Relaxed surfaces of Pd9Mn2I (P-4m2)

Miller indices refer to the conventional cell with roughly a = 3.9 Å, c = 26.1 Å. A slab's termination, or an adsorbate's site, needn't be the most stable one. Unless it was free, the lattice is the bulk crystal's, which may come from another functional.

A (001) slab (4 I, 8 Mn and 36 Pd atoms), relaxed in r2SCAN:
48
Lattice="3.9434 0 0 0 3.9434 0 0 0 63.203" pbc="T T F"
I 1.972 0 7.127
Pd 0 0 9.043
Pd 1.972 1.972 9.009
Pd 1.972 0 10.96
Pd 0 1.972 11.035
Pd 0 0 12.905
Mn 1.972 1.972 12.893
Pd 1.972 0 14.835
Pd 0 1.972 14.813
Mn 0 0 16.759
Pd 1.972 1.972 16.751
Pd 1.972 0 18.67
Pd 0 1.972 18.676
Mn 0 0 20.588
Pd 1.972 1.972 20.596
Pd 1.972 0 22.531
Pd 0 1.972 22.512
Pd 0 0 24.44
Mn 1.972 1.972 24.453
Pd 1.972 0 26.317
Pd 0 1.972 26.383
Pd 0 0 28.305
Pd 1.972 1.972 28.333
I 0 1.972 30.21
I 1.972 0 32.993
Pd 0 0 34.898
Pd 1.972 1.972 34.87
Pd 1.972 0 36.82
Pd 0 1.972 36.886
Mn 1.972 1.972 38.75
Pd 0 0 38.763
Pd 1.972 0 40.691
Pd 0 1.972 40.672
Mn 0 0 42.615
Pd 1.972 1.972 42.607
Pd 1.972 0 44.526
Pd 0 1.972 44.533
Mn 0 0 46.444
Pd 1.972 1.972 46.452
Pd 1.972 0 48.389
Pd 0 1.972 48.368
Pd 0 0 50.298
Mn 1.972 1.972 50.31
Pd 1.972 0 52.168
Pd 0 1.972 52.243
Pd 0 0 54.16
Pd 1.972 1.972 54.193
I 0 1.972 56.077
